Relaxed structures from a DFT study of the reaction O-H* + SiH2(NEt2)2 → O-SiH2(NEt2)* + HNEt2 (first ligand exchange) on α-cristobalite SiO2(101) with 4.9 single silanols per nm²

They can include metastable forms and reference structures, such as a clean host or a free molecule. Learned potentials proposed many of the starting structures, and made any amorphous part.

A slab (C8H38N2O64Si33), relaxed in r2SCAN+rVV10 with the first 40 atoms held:
145
Lattice="12.8567 0 0 -2.0524 12.6918 0 0 0 27.5" pbc="T T F"
H 7.08 2.814 6
H 3.353 5.987 6
H -0.375 9.16 6
H 8.755 12.333 6
H 1.73 0.184 6.474
H 10.859 3.357 6.474
H 7.132 6.53 6.474
H 3.405 9.703 6.474
O 5.86 1.102 7.332
O 2.133 4.275 7.332
O 11.262 7.448 7.332
O 7.535 10.621 7.332
Si 6.589 2.542 7.355
Si 2.862 5.715 7.355
Si -0.866 8.888 7.355
Si 8.264 12.061 7.355
Si 2.254 0.295 7.843
O 9.267 0.518 7.773
Si 11.383 3.467 7.843
O 5.539 3.691 7.773
Si 7.656 6.64 7.843
O 1.812 6.864 7.773
Si 3.929 9.813 7.843
O 10.941 10.037 7.773
O 0 2.816 7.898
O 9.129 5.989 7.898
O 5.402 9.162 7.898
O 1.675 12.335 7.898
Si 5.232 0.017 8.345
O 2.383 1.84 8.29
Si 1.505 3.19 8.345
O 11.512 5.013 8.29
Si 10.634 6.363 8.345
O 7.785 8.186 8.29
Si 6.907 9.536 8.345
O 4.058 11.358 8.29
O 7.806 2.577 8.414
O 4.078 5.75 8.414
O 0.351 8.923 8.414
O 9.481 12.096 8.414
Si 1.645 8.065 8.85
Si 9.107 1.72 8.852
O 10.408 2.676 8.863
Si 5.377 4.894 8.857
O 6.682 5.846 8.864
O 2.954 9.014 8.866
Si 10.782 11.239 8.85
O -0.775 12.197 8.863
O 5.26 0.645 9.829
O 1.53 3.827 9.826
O 10.647 7.002 9.825
O 6.939 10.147 9.836
O 1.394 7.498 10.34
O 8.927 1.154 10.354
O 5.179 4.351 10.368
O 10.608 10.666 10.35
O 0.056 2.16 11.224
O 9.201 5.332 11.245
O 1.758 11.64 11.225
Si 4.594 0.368 11.268
Si 0.855 3.57 11.261
Si 9.983 6.754 11.269
O 5.455 8.5 11.269
Si 6.266 9.904 11.28
O 3.568 1.571 11.606
O -0.162 4.773 11.607
O 8.966 7.957 11.615
O 5.258 11.127 11.585
Si 9.382 1.358 11.894
Si 5.636 4.535 11.912
Si 1.908 7.664 11.865
Si 11.077 10.883 11.885
O 3.374 7.016 12.003
O 7.113 3.929 12.141
O 10.856 0.754 12.164
O -0.314 10.263 12.151
O 9.482 2.921 12.294
O 2.056 9.222 12.281
O -1.662 12.449 12.26
O 5.738 0.364 12.408
Si 12.407 1.129 12.373
O 2.011 3.56 12.393
Si 8.658 4.308 12.383
O 5.731 6.086 12.361
O 11.15 6.765 12.386
Si 4.882 7.461 12.38
O 7.418 9.894 12.417
Si 1.242 10.614 12.376
Si 3.334 2.698 12.745
O 8.329 0.562 12.825
O 4.597 3.703 12.837
Si -0.397 5.894 12.754
O 0.878 6.884 12.841
Si 8.777 9.081 12.773
O 10.006 10.128 12.825
Si 5.03 12.216 12.77
O -0.211 1.818 13.835
O 8.841 5.004 13.846
O 1.488 11.312 13.833
O 5.018 8.109 13.86
H 4.85 9.054 13.973
H 9.751 5.138 14.146
H 0.703 1.802 14.153
O 2.996 1.973 14.167
O -0.753 5.172 14.169
O 8.687 8.406 14.241
H 2.395 11.267 14.167
O 4.781 11.445 14.16
H 3.327 1.075 14.288
H -0.461 4.262 14.294
H 8.268 7.542 14.304
H 7.761 11.33 14.456
H 7.923 2.347 14.779
H 5.453 11.547 14.966
H 9.698 0.267 15.088
H 5.847 3.647 15.232
H 9.955 3.126 15.288
H 6.628 1.353 15.401
C 7.739 11.913 15.382
H 6.765 9.551 15.591
H 9.866 12.099 15.569
C 7.326 2.152 15.678
C 6.534 3.399 16.043
H 10.94 1.892 16.072
N 6.495 11.552 16.104
C 10.347 2.79 16.25
H 7.185 4.261 16.191
C 9.032 11.703 16.153
H 4.33 9.896 16.31
H 9.233 10.647 16.335
C 6.484 10.12 16.483
H 11.015 3.569 16.627
N 8.174 1.642 16.758
H 5.953 3.236 16.952
C 5.137 9.638 16.998
H 5.16 8.553 17.095
H 9.017 12.226 17.113
C 9.221 2.536 17.245
H 7.255 9.918 17.236
Si 7.972 0.043 17.293
H 8.769 3.491 17.536
H 4.479 12.428 17.456
H 4.892 10.056 17.975
H 9.632 2.103 18.16
H 6.647 12.579 18.581

A slab (C8H38N2O64Si33), relaxed in r2SCAN+rVV10 with the first 40 atoms held:
145
Lattice="12.8567 0 0 -2.0524 12.6918 0 0 0 27.5" pbc="T T F"
H 7.08 2.814 6
H 3.353 5.987 6
H -0.375 9.16 6
H 8.755 12.333 6
H 1.73 0.184 6.474
H 10.859 3.357 6.474
H 7.132 6.53 6.474
H 3.405 9.703 6.474
O 5.86 1.102 7.332
O 2.133 4.275 7.332
O 11.262 7.448 7.332
O 7.535 10.621 7.332
Si 6.589 2.542 7.355
Si 2.862 5.715 7.355
Si -0.866 8.888 7.355
Si 8.264 12.061 7.355
Si 2.254 0.295 7.843
O 9.267 0.518 7.773
Si 11.383 3.467 7.843
O 5.539 3.691 7.773
Si 7.656 6.64 7.843
O 1.812 6.864 7.773
Si 3.929 9.813 7.843
O 10.941 10.037 7.773
O 0 2.816 7.898
O 9.129 5.989 7.898
O 5.402 9.162 7.898
O 1.675 12.335 7.898
Si 5.232 0.017 8.345
O 2.383 1.84 8.29
Si 1.505 3.19 8.345
O 11.512 5.013 8.29
Si 10.634 6.363 8.345
O 7.785 8.186 8.29
Si 6.907 9.536 8.345
O 4.058 11.358 8.29
O 7.806 2.577 8.414
O 4.078 5.75 8.414
O 0.351 8.923 8.414
O 9.481 12.096 8.414
Si 9.107 1.722 8.851
O 10.408 2.678 8.862
Si 5.378 4.891 8.851
O 6.679 5.848 8.864
Si 1.649 8.064 8.853
O 2.953 9.018 8.864
Si 10.782 11.238 8.854
O -0.775 12.196 8.864
O 5.248 0.663 9.819
O 1.524 3.832 9.824
O 10.661 7.013 9.819
O 6.895 10.162 9.835
O 5.189 4.298 10.342
O 1.44 7.486 10.347
O 8.937 1.162 10.356
O 10.605 10.668 10.358
O 0.049 2.185 11.244
O 9.16 5.378 11.215
Si 9.969 6.782 11.249
O 1.731 11.695 11.238
Si 4.57 0.42 11.258
Si 0.844 3.598 11.262
O 5.43 8.561 11.324
Si 6.23 9.969 11.294
O 3.545 1.631 11.576
O -0.172 4.809 11.589
O 8.964 8.002 11.573
O 5.251 11.207 11.622
Si 9.386 1.402 11.893
Si 5.648 4.533 11.877
Si 1.913 7.695 11.882
Si 11.066 10.888 11.897
O 3.373 7.059 12.118
O 10.848 0.786 12.191
O 7.121 3.932 12.153
O 5.763 6.102 12.219
O 2.044 9.261 12.247
O -0.321 10.291 12.176
O 9.515 2.975 12.254
O -1.689 12.457 12.265
O 5.717 0.455 12.389
Si 12.403 1.149 12.39
O 1.999 3.61 12.397
Si 8.663 4.341 12.362
O 11.116 6.782 12.389
Si 4.908 7.463 12.403
O 7.417 9.973 12.399
Si 1.237 10.651 12.385
Si 3.326 2.745 12.731
Si -0.414 5.925 12.74
Si 8.738 9.106 12.737
O 8.313 0.657 12.835
O 4.594 3.747 12.824
O 0.849 6.928 12.835
O 10.003 10.111 12.839
Si 5.005 12.319 12.788
O 8.892 5.048 13.819
O 1.506 11.326 13.844
O -0.194 1.827 13.853
O 5.053 8.029 13.913
O 2.992 2.014 14.15
H 9.803 5.022 14.148
H 0.725 1.809 14.158
O -0.77 5.193 14.152
H 8.693 7.438 14.232
H 5.941 8.248 14.217
O 8.432 8.363 14.154
H 2.416 11.271 14.172
O 4.712 11.646 14.212
H 3.378 1.144 14.301
H -0.421 4.306 14.298
H 7.747 11.361 14.493
H 7.766 2.648 14.786
H 5.405 11.655 14.974
H 9.722 0.315 15.08
H 10.029 2.916 15.082
H 6.663 1.375 15.241
H 5.532 3.565 15.33
C 7.745 11.969 15.404
C 7.206 2.24 15.634
H 9.882 12.104 15.561
H 6.921 9.644 15.795
C 10.356 2.802 16.117
C 6.204 3.27 16.137
H 4.419 9.853 16.121
N 6.507 11.65 16.15
H 10.971 1.904 16.169
C 9.043 11.752 16.166
H 10.988 3.658 16.369
H 9.215 10.697 16.386
H 6.699 4.173 16.499
C 6.494 10.242 16.607
N 8.136 1.77 16.663
H 5.606 2.858 16.952
C 5.109 9.72 16.955
C 9.164 2.725 17.066
H 9.052 12.304 17.109
H 8.705 3.715 17.156
H 5.172 8.652 17.168
Si 8 0.195 17.286
H 7.166 10.108 17.465
H 4.527 12.55 17.537
H 4.691 10.208 17.834
H 9.513 2.46 18.068
H 8.786 0.138 18.549

A slab (C8H38N2O64Si33), relaxed in r2SCAN+rVV10 with the first 40 atoms held:
145
Lattice="12.8567 0 0 -2.0524 12.6918 0 0 0 27.5" pbc="T T F"
H 7.08 2.814 6
H 3.353 5.987 6
H -0.375 9.16 6
H 8.755 12.333 6
H 1.73 0.184 6.474
H 10.859 3.357 6.474
H 7.132 6.53 6.474
H 3.405 9.703 6.474
O 5.86 1.102 7.332
O 2.133 4.275 7.332
O 11.262 7.448 7.332
O 7.535 10.621 7.332
Si 6.589 2.542 7.355
Si 2.862 5.715 7.355
Si -0.866 8.888 7.355
Si 8.264 12.061 7.355
Si 2.254 0.295 7.843
O 9.267 0.518 7.773
Si 11.383 3.467 7.843
O 5.539 3.691 7.773
Si 7.656 6.64 7.843
O 1.812 6.864 7.773
Si 3.929 9.813 7.843
O 10.941 10.037 7.773
O 0 2.816 7.898
O 9.129 5.989 7.898
O 5.402 9.162 7.898
O 1.675 12.335 7.898
Si 5.232 0.017 8.345
O 2.383 1.84 8.29
Si 1.505 3.19 8.345
O 11.512 5.013 8.29
Si 10.634 6.363 8.345
O 7.785 8.186 8.29
Si 6.907 9.536 8.345
O 4.058 11.358 8.29
O 7.806 2.577 8.414
O 4.078 5.75 8.414
O 0.351 8.923 8.414
O 9.481 12.096 8.414
Si 9.107 1.722 8.849
O 10.408 2.678 8.863
Si 5.378 4.891 8.852
O 6.68 5.848 8.863
Si 1.649 8.064 8.854
O 2.953 9.018 8.864
Si 10.782 11.239 8.854
O -0.775 12.196 8.864
O 5.25 0.66 9.82
O 1.526 3.825 9.827
O 10.665 7.014 9.818
O 6.889 10.167 9.833
O 8.929 1.155 10.35
O 5.193 4.302 10.345
O 1.442 7.486 10.348
O 10.604 10.673 10.359
O 9.17 5.364 11.202
Si 9.973 6.771 11.248
O 1.737 11.685 11.236
Si 4.574 0.412 11.259
O 0.058 2.174 11.253
Si 0.851 3.587 11.267
O 5.433 8.547 11.308
Si 6.227 9.96 11.291
O 3.545 1.62 11.578
O -0.166 4.797 11.594
O 8.964 7.983 11.579
O 5.244 11.189 11.641
Si 9.385 1.391 11.884
Si 5.651 4.53 11.882
Si 1.915 7.69 11.886
Si 11.066 10.884 11.899
O 3.376 7.057 12.122
O 10.847 0.771 12.172
O 9.516 2.962 12.246
O 7.126 3.931 12.153
O 5.762 6.097 12.234
O -0.32 10.287 12.173
O 2.042 9.255 12.255
O -1.691 12.449 12.286
O 5.72 0.447 12.391
Si 12.397 1.14 12.395
O 2.004 3.599 12.404
Si 8.671 4.333 12.354
O 11.12 6.771 12.389
Si 4.911 7.463 12.401
O 7.419 9.959 12.388
Si 1.238 10.647 12.385
Si 3.332 2.733 12.735
Si -0.41 5.915 12.741
Si 8.738 9.094 12.735
O 8.318 0.644 12.831
O 4.6 3.734 12.823
O 0.852 6.918 12.836
O 10.004 10.097 12.836
Si 5.005 12.311 12.8
O 8.912 5.046 13.806
O 1.501 11.329 13.843
O -0.232 1.823 13.862
O 5.063 8.052 13.902
H 9.827 5.034 14.125
H 0.677 1.791 14.192
O 3.009 2 14.155
O -0.773 5.182 14.153
H 8.693 7.443 14.249
H 5.954 8.251 14.211
O 8.425 8.364 14.158
H 2.408 11.269 14.179
O 4.712 11.658 14.231
H 3.375 1.118 14.288
H -0.405 4.303 14.302
H 7.252 2.224 14.508
H 7.696 11.151 14.484
H 9.794 0.144 14.933
H 9.473 2.805 15.043
H 5.408 11.66 14.989
C 7.767 11.825 15.343
H 9.913 11.793 15.398
H 5.447 3.683 15.466
C 7.008 2.209 15.579
H 6.249 1.429 15.704
H 7.05 4.38 15.672
C 6.407 3.553 15.971
H 6.936 9.602 16.017
C 9.427 2.537 16.105
H 4.445 9.832 16.089
C 9.081 11.588 16.074
N 6.538 11.64 16.151
N 8.187 1.8 16.344
H 10.277 1.868 16.279
H 9.176 10.553 16.406
H 10.58 4.248 16.746
C 6.462 10.281 16.734
H 8.834 4.513 16.812
H 9.183 12.239 16.944
H 6.244 3.606 17.05
C 9.62 3.776 16.972
C 5.039 9.818 17.004
Si 8.206 0.326 17.193
H 5.056 8.793 17.378
H 7.06 10.213 17.653
H 6.867 0.058 17.761
H 4.541 10.436 17.751
H 9.617 3.502 18.029
H 9.228 0.424 18.272

A slab (C8H38N2O64Si33), relaxed in r2SCAN+rVV10 with the first 40 atoms held:
145
Lattice="12.8567 0 0 -2.0524 12.6918 0 0 0 27.5" pbc="T T F"
H 7.08 2.814 6
H 3.353 5.987 6
H -0.375 9.16 6
H 8.755 12.333 6
H 1.73 0.184 6.474
H 10.859 3.357 6.474
H 7.132 6.53 6.474
H 3.405 9.703 6.474
O 5.86 1.102 7.332
O 2.133 4.275 7.332
O 11.262 7.448 7.332
O 7.535 10.621 7.332
Si 6.589 2.542 7.355
Si 2.862 5.715 7.355
Si -0.866 8.888 7.355
Si 8.264 12.061 7.355
Si 2.254 0.294 7.843
O 9.266 0.518 7.774
Si 11.383 3.467 7.843
O 5.539 3.691 7.774
Si 7.656 6.64 7.843
O 1.812 6.864 7.774
Si 3.929 9.813 7.843
O 10.942 10.037 7.774
O 0 2.816 7.898
O 9.129 5.989 7.898
O 5.402 9.162 7.898
O 1.675 12.335 7.898
Si 5.232 0.017 8.345
O 2.383 1.84 8.29
Si 1.505 3.19 8.345
O 11.512 5.013 8.29
Si 10.634 6.363 8.345
O 7.785 8.186 8.29
Si 6.907 9.536 8.345
O 4.058 11.358 8.29
O 7.806 2.577 8.414
O 4.078 5.75 8.414
O 0.351 8.923 8.414
O 9.48 12.096 8.414
Si 10.777 11.241 8.841
Si 9.107 1.718 8.852
O 10.407 2.677 8.863
Si 5.376 4.891 8.856
O 6.68 5.845 8.864
Si 1.65 8.067 8.852
O 2.954 9.02 8.865
O -0.772 12.19 8.865
O 5.278 0.631 9.835
O 1.544 3.839 9.821
O 10.636 6.989 9.836
O 6.928 10.163 9.831
O 8.936 1.124 10.343
O 10.542 10.667 10.326
O 5.174 4.321 10.356
O 1.451 7.507 10.356
O 0.107 2.141 11.202
Si 4.647 0.38 11.295
Si 0.884 3.559 11.259
O 9.192 5.346 11.29
Si 9.988 6.753 11.295
O 5.491 8.484 11.25
Si 6.276 9.903 11.28
O 1.802 11.66 11.289
O 3.619 1.587 11.612
O -0.151 4.745 11.616
O 5.257 11.106 11.632
O 8.999 7.97 11.666
Si 11.084 10.872 11.831
Si 9.427 1.345 11.872
Si 5.665 4.502 11.891
Si 1.936 7.687 11.889
O -0.315 10.203 11.976
O 10.903 0.735 12.115
O 7.132 3.869 12.098
O 3.409 7.073 12.106
O 9.538 2.914 12.224
O -1.609 12.43 12.224
Si 12.451 1.107 12.345
O 5.782 6.064 12.289
O 2.031 9.235 12.341
O 5.803 0.397 12.422
O 2.04 3.562 12.39
Si 8.668 4.265 12.386
O 11.172 6.74 12.402
Si 4.952 7.444 12.375
O 7.429 9.9 12.41
Si 1.197 10.623 12.372
O 8.387 0.569 12.829
Si 3.364 2.704 12.754
O 4.619 3.719 12.849
Si -0.369 5.875 12.753
O 0.905 6.868 12.832
Si 8.788 9.114 12.799
O 10.041 10.14 12.82
Si 5.085 12.237 12.787
O -0.17 1.796 13.808
O 5.113 8.13 13.85
O 1.305 11.351 13.817
O 8.804 4.861 13.887
H 0.745 1.771 14.124
O 3.016 1.962 14.165
H 9.688 5.097 14.189
O -0.661 5.172 14.195
H 6.001 8.116 14.227
O 4.949 11.543 14.244
H 3.356 1.063 14.264
H -0.423 4.241 14.279
O 8.579 8.481 14.268
H -0.87 8.644 14.26
H 4.755 10.6 14.251
H 1.064 10.81 14.612
H 1.331 8.133 14.866
H 9.269 8.643 14.953
H -1.487 10.897 15.201
Si -1.032 9.509 15.444
H 2.574 9.128 15.586
C 1.61 8.646 15.787
H 11.218 6.9 15.927
N 0.599 9.688 16.027
H 2.384 11.753 16.292
N 10.525 8.816 16.365
H 9.559 6.944 16.481
H 2.568 6.921 16.633
H 7.814 9.425 16.567
C 10.553 7.371 16.659
C 1.772 7.62 16.897
H 0.855 7.044 17.036
H 9.912 10.685 17.03
C 0.824 10.541 17.202
C 2.19 11.211 17.22
H 0.043 11.311 17.194
C 9.822 9.646 17.356
H 2.994 10.487 17.358
C 8.348 9.297 17.509
H 8.207 8.268 17.845
H 2.038 8.081 17.85
H 2.242 11.921 18.047
C 11.008 7.02 18.069
H 0.684 9.971 18.131
H 11.152 5.942 18.154
H -0.904 7.51 18.313
H 10.316 9.58 18.334
H 7.893 9.953 18.252
H 10.273 7.315 18.818

A slab (C4H27NO64Si33), relaxed in r2SCAN+rVV10 with the first 40 atoms held:
129
Lattice="12.8567 0 0 -2.0524 12.6918 0 0 0 27.5" pbc="T T F"
H 7.08 2.814 6
H 3.353 5.987 6
H -0.375 9.16 6
H 8.755 12.333 6
H 1.73 0.184 6.474
H 10.859 3.357 6.474
H 7.132 6.53 6.474
H 3.405 9.703 6.474
O 5.86 1.102 7.332
O 2.133 4.275 7.332
O 11.262 7.448 7.332
O 7.535 10.621 7.332
Si 6.589 2.542 7.355
Si 2.862 5.715 7.355
Si -0.866 8.888 7.355
Si 8.264 12.061 7.355
Si 2.254 0.295 7.843
O 9.267 0.518 7.773
Si 11.383 3.467 7.843
O 5.539 3.691 7.773
Si 7.656 6.64 7.843
O 1.812 6.864 7.773
Si 3.929 9.813 7.843
O 10.941 10.037 7.773
O 0 2.816 7.898
O 9.129 5.989 7.898
O 5.402 9.162 7.898
O 1.675 12.335 7.898
Si 5.232 0.017 8.345
O 2.383 1.84 8.29
Si 1.505 3.19 8.345
O 11.512 5.013 8.29
Si 10.634 6.363 8.345
O 7.785 8.186 8.29
Si 6.907 9.536 8.345
O 4.058 11.358 8.29
O 7.806 2.577 8.414
O 4.078 5.75 8.414
O 0.351 8.923 8.414
O 9.481 12.096 8.414
Si 9.107 1.722 8.849
O 10.408 2.677 8.863
Si 5.378 4.891 8.854
O 6.679 5.848 8.863
Si 1.649 8.065 8.853
O 2.953 9.019 8.865
Si 10.78 11.238 8.852
O -0.774 12.193 8.864
O 5.255 0.654 9.825
O 1.53 3.833 9.823
O 10.655 7.012 9.82
O 6.905 10.161 9.834
O 1.44 7.493 10.35
O 8.93 1.154 10.35
O 5.196 4.305 10.35
O 10.582 10.672 10.353
O 0.083 2.164 11.236
O 9.177 5.36 11.222
O 1.749 11.676 11.242
Si 4.583 0.404 11.264
Si 0.86 3.586 11.263
Si 9.973 6.772 11.256
O 5.464 8.531 11.314
Si 6.249 9.945 11.292
O 3.558 1.61 11.592
O -0.165 4.787 11.597
O 8.962 7.983 11.594
O 5.247 11.169 11.619
Si 9.403 1.384 11.881
Si 5.66 4.522 11.889
Si 1.922 7.685 11.885
Si 11.062 10.873 11.887
O 3.387 7.056 12.102
O -0.322 10.26 12.114
O 10.868 0.769 12.151
O 7.136 3.921 12.152
O 9.525 2.951 12.252
O 5.769 6.087 12.253
O 2.047 9.249 12.273
O -1.674 12.437 12.275
O 5.737 0.432 12.396
Si 12.419 1.133 12.379
O 2.019 3.604 12.393
Si 8.679 4.322 12.369
O 11.132 6.775 12.384
Si 4.92 7.455 12.407
O 7.43 9.975 12.401
Si 1.223 10.631 12.37
Si 3.338 2.733 12.74
Si -0.405 5.912 12.741
O 8.342 0.618 12.826
O 4.612 3.723 12.832
O 0.866 6.905 12.834
Si 8.742 9.095 12.754
O 10.017 10.088 12.838
Si 5.029 12.297 12.763
O -0.2 1.825 13.84
O 8.922 5.015 13.827
O 1.429 11.322 13.835
O 5.039 8.056 13.904
H 9.838 5.001 14.14
H 0.713 1.804 14.16
O 2.989 2 14.155
O -0.77 5.187 14.155
H 5.916 8.269 14.242
O 8.42 8.372 14.173
H 2.287 11.168 14.249
O 4.782 11.604 14.192
H 3.339 1.111 14.287
H -0.388 4.318 14.32
H 8.707 7.459 14.286
H 8.08 11.652 14.401
H 6.517 1.885 14.922
H 9.768 1.318 15.112
H 8.043 2.749 15.125
H 9.517 12.363 15.124
C 8.499 12.034 15.335
C 7.185 2.338 15.658
H 6.308 10.288 15.705
Si 5.456 11.493 15.705
C 9.747 0.514 15.86
H 6.656 3.175 16.119
H 8.544 11.214 16.053
N 8.366 0.181 16.204
H 4.293 11.351 16.61
C 7.607 1.325 16.718
H 10.231 0.917 16.76
H 6.72 0.946 17.232
H 8.22 1.821 17.482

A slab (C4H27NO64Si33), relaxed in r2SCAN+rVV10 with the first 40 atoms held:
129
Lattice="12.8567 0 0 -2.0524 12.6918 0 0 0 27.5" pbc="T T F"
H 7.08 2.814 6
H 3.353 5.987 6
H -0.375 9.16 6
H 8.755 12.333 6
H 1.73 0.184 6.474
H 10.859 3.357 6.474
H 7.132 6.53 6.474
H 3.405 9.703 6.474
O 5.86 1.102 7.332
O 2.133 4.275 7.332
O 11.262 7.448 7.332
O 7.535 10.621 7.332
Si 6.589 2.542 7.355
Si 2.862 5.715 7.355
Si -0.866 8.888 7.355
Si 8.264 12.061 7.355
Si 2.254 0.295 7.843
O 9.267 0.518 7.773
Si 11.383 3.467 7.843
O 5.539 3.691 7.773
Si 7.656 6.64 7.843
O 1.812 6.864 7.773
Si 3.929 9.813 7.843
O 10.941 10.037 7.773
O 0 2.816 7.898
O 9.129 5.989 7.898
O 5.402 9.162 7.898
O 1.675 12.335 7.898
Si 5.232 0.017 8.345
O 2.383 1.84 8.29
Si 1.505 3.19 8.345
O 11.512 5.013 8.29
Si 10.634 6.363 8.345
O 7.785 8.186 8.29
Si 6.907 9.536 8.345
O 4.058 11.358 8.29
O 7.806 2.577 8.414
O 4.078 5.75 8.414
O 0.351 8.923 8.414
O 9.481 12.096 8.414
Si 9.107 1.721 8.849
Si 10.775 11.238 8.85
O 10.408 2.678 8.863
Si 5.376 4.888 8.852
O 6.678 5.846 8.865
Si 1.652 8.068 8.861
O 2.956 9.02 8.862
O -0.775 12.189 8.865
O 5.28 0.656 9.821
O 1.531 3.828 9.826
O 10.665 7.004 9.823
O 6.896 10.171 9.831
O 8.932 1.15 10.349
O 5.181 4.272 10.334
O 10.527 10.67 10.34
O 1.478 7.541 10.383
Si 4.589 0.387 11.248
O 0.078 2.161 11.24
O 9.172 5.356 11.217
O 1.764 11.658 11.19
Si 0.869 3.575 11.269
Si 9.981 6.76 11.257
O 5.481 8.521 11.305
Si 6.261 9.941 11.295
O 3.554 1.589 11.554
O -0.14 4.79 11.609
O 8.974 7.973 11.592
O 5.253 11.149 11.664
Si 9.407 1.384 11.879
Si 5.648 4.482 11.871
Si 1.925 7.744 11.931
Si 11.049 10.859 11.859
O -0.334 10.231 11.998
O 7.132 3.897 12.125
O 10.867 0.76 12.151
O 9.535 2.953 12.241
O 5.744 6.052 12.208
O 3.393 7.134 12.201
O -1.675 12.421 12.255
O 5.733 0.422 12.393
Si 12.421 1.117 12.377
O 2.028 3.575 12.399
Si 8.67 4.31 12.356
O 11.133 6.755 12.394
Si 4.961 7.446 12.409
O 2.015 9.299 12.372
O 7.45 9.971 12.39
Si 1.175 10.685 12.357
Si 3.341 2.683 12.731
Si 8.752 9.088 12.748
O 8.334 0.636 12.826
O 4.612 3.682 12.827
Si -0.389 5.912 12.751
O 0.863 6.93 12.85
O 10.034 10.071 12.846
Si 5.032 12.307 12.771
O 1.254 11.518 13.739
O -0.192 1.796 13.841
O 8.887 5.004 13.818
O 5.233 8.012 13.904
H 3.203 0.938 14.098
O 3.019 1.891 14.119
H 0.722 1.764 14.159
H 9.79 4.961 14.16
O -0.728 5.185 14.17
H 6.154 8.16 14.158
O 8.399 8.35 14.158
O 4.838 11.638 14.228
H -0.375 4.299 14.305
H 8.715 7.446 14.27
H 1.843 11.247 14.529
H 3.572 9.336 14.744
H 1.982 8.992 15.385
C 2.948 9.444 15.63
Si 4.143 11.921 15.674
H 5.69 0.619 15.768
N 2.739 10.895 15.841
H 0.003 10.825 15.987
H 3.741 7.661 16.51
H 5.163 11.664 16.717
C 3.592 8.704 16.791
C 0.502 10.598 16.931
H 4.57 9.123 17.037
H 0.554 9.515 17.041
C 1.878 11.242 16.994
H 1.768 12.331 16.996
H 2.974 8.727 17.691
H -0.115 10.982 17.744
H 2.366 10.973 17.939

A slab (C4H27NO64Si33), relaxed in r2SCAN+rVV10 with the first 40 atoms held:
129
Lattice="12.8567 0 0 -2.0524 12.6918 0 0 0 27.5" pbc="T T F"
H 7.08 2.814 6
H 3.353 5.987 6
H -0.375 9.16 6
H 8.755 12.333 6
H 1.73 0.184 6.474
H 10.859 3.357 6.474
H 7.132 6.53 6.474
H 3.405 9.703 6.474
O 5.86 1.102 7.332
O 2.133 4.275 7.332
O 11.262 7.448 7.332
O 7.535 10.621 7.332
Si 6.589 2.542 7.355
Si 2.862 5.715 7.355
Si -0.866 8.888 7.355
Si 8.264 12.061 7.355
Si 2.254 0.295 7.843
O 9.267 0.518 7.773
Si 11.383 3.467 7.843
O 5.539 3.691 7.773
Si 7.656 6.64 7.843
O 1.812 6.864 7.773
Si 3.929 9.813 7.843
O 10.941 10.037 7.773
O 0 2.816 7.898
O 9.129 5.989 7.898
O 5.402 9.162 7.898
O 1.675 12.335 7.898
Si 5.232 0.017 8.345
O 2.383 1.84 8.29
Si 1.505 3.19 8.345
O 11.512 5.013 8.29
Si 10.634 6.363 8.345
O 7.785 8.186 8.29
Si 6.907 9.536 8.345
O 4.058 11.358 8.29
O 7.806 2.577 8.414
O 4.078 5.75 8.414
O 0.351 8.923 8.414
O 9.481 12.096 8.414
Si 10.775 11.237 8.848
Si 9.107 1.72 8.852
O 10.408 2.676 8.863
Si 5.379 4.893 8.852
O 6.681 5.848 8.863
Si 1.65 8.066 8.852
O 2.953 9.02 8.864
O -0.774 12.188 8.866
O 5.247 0.624 9.843
O 1.534 3.82 9.83
O 10.675 7.008 9.82
O 6.926 10.175 9.826
O 10.531 10.655 10.333
O 8.923 1.156 10.353
O 5.195 4.325 10.353
O 1.454 7.494 10.351
O 0.114 2.115 11.234
O 9.224 5.318 11.204
O 5.469 8.51 11.234
Si 4.611 0.381 11.306
Si 0.876 3.543 11.272
Si 10.002 6.738 11.254
Si 6.264 9.923 11.272
O 1.753 11.666 11.296
O 3.609 1.603 11.649
O -0.164 4.73 11.619
O 8.973 7.931 11.594
O 5.257 11.131 11.627
Si 9.413 1.36 11.884
Si 5.684 4.538 11.882
Si 1.93 7.681 11.888
Si 11.044 10.825 11.855
O -0.348 10.169 12.008
O 10.881 0.734 12.109
O 7.156 3.925 12.12
O 3.406 7.075 12.114
O 9.541 2.925 12.272
O 5.796 6.103 12.267
O 2.027 9.237 12.308
O -1.662 12.382 12.26
O 5.773 0.387 12.429
Si 12.432 1.08 12.367
O 2.032 3.567 12.404
Si 8.703 4.299 12.358
O 11.157 6.742 12.388
Si 4.945 7.471 12.368
O 7.429 9.91 12.393
Si 1.167 10.605 12.371
Si -0.384 5.872 12.746
Si 8.745 9.045 12.749
O 8.359 0.599 12.834
Si 3.377 2.748 12.771
O 4.64 3.755 12.836
O 0.891 6.861 12.821
O 10.013 10.047 12.831
Si 5.07 12.251 12.791
O -0.208 1.762 13.832
O 8.919 5.022 13.808
O 5.115 8.163 13.834
O 1.275 11.273 13.831
H 0.665 1.645 14.227
O 3.055 2.092 14.226
H 9.814 4.962 14.17
O -0.723 5.178 14.182
H 8.681 7.372 14.229
H 6.015 8.223 14.18
O 8.441 8.305 14.166
O 4.955 11.565 14.25
H -0.357 4.301 14.344
H 4.658 10.651 14.287
H 3.723 1.529 14.626
H -0.433 8.127 14.738
H 2.561 8.409 14.978
H 11.317 9.453 15.041
H -0.853 11.803 15.071
Si 0.494 11.224 15.293
C -0.789 8.817 15.516
H 1.479 7.157 15.595
C 2.136 7.978 15.886
N 0.301 9.685 15.973
H 10.554 7.475 16.235
H 1.337 12.054 16.183
H 2.955 7.556 16.473
C 11.413 8.019 16.632
C 1.395 9.035 16.695
H 2.095 9.817 17.005
H -0.764 7.283 17.062
H 11.063 8.679 17.429
H 1.008 8.592 17.619
